Tetragonal CaCuGaP2 from first principles

This crystal was derived from BaCuGaP2 (I-4m2; itself a randomly generated crystal) by replacing Ba by Ca.

Method
PBEsol: plane-wave DFT (ABINIT), gave the structure
PET-OMat-S: machine-learned potential, relaxed for itself
rev-vdW-DF2: plane-wave DFT (VASP), relaxed for itself

Computing times, on virtual CPUs of a shared server
Method | k-points | One run
PBEsol (ABINIT) | 10×10×10 | 2.8 min on 16 CPUs
rev-vdW-DF2 (VASP) | 10×10×10 | not given
PET-OMat-S | n/a | under 1 s on 1 CPU
One run is the wall time to compute the 5-atom cell from scratch, at fixed geometry with those k-points, plus any analysis of its bands, orbitals and charges, which differs between methods.

The formation energy's elemental references include orthorhombic P.

Structure
The crystal is tetragonal (I-4m2). Its primitive cell in POSCAR format:
CaCuGaP2
1.0
0 0 3.7542
-3.7542 0 0
1.8771 -6.2476 1.8771
P Cu Ga Ca
2 1 1 1
Direct
0.1265 0.8735 0.747
0.8735 0.1265 0.253
0.75 0.75 0.5
0.25 0.25 0.5
0.5 0.5 0

Properties
Property | Method and value
Formation energy (eV/atom) | PBEsol gives −0.523, PET-OMat-S gives −0.501, rev-vdW-DF2 gives −0.513
Volume per atom (Å³) | PBEsol gives 17.61, PET-OMat-S gives 18.28, rev-vdW-DF2 gives 18.02
Bulk modulus (GPa) | PET-OMat-S gives 63
Highest TO phonon at Γ (cm⁻¹) | PET-OMat-S gives 289

It has no band gap in PBEsol.

Stability
At 0 K, local-orbital WC in the program SIESTA finds it unstable against strain.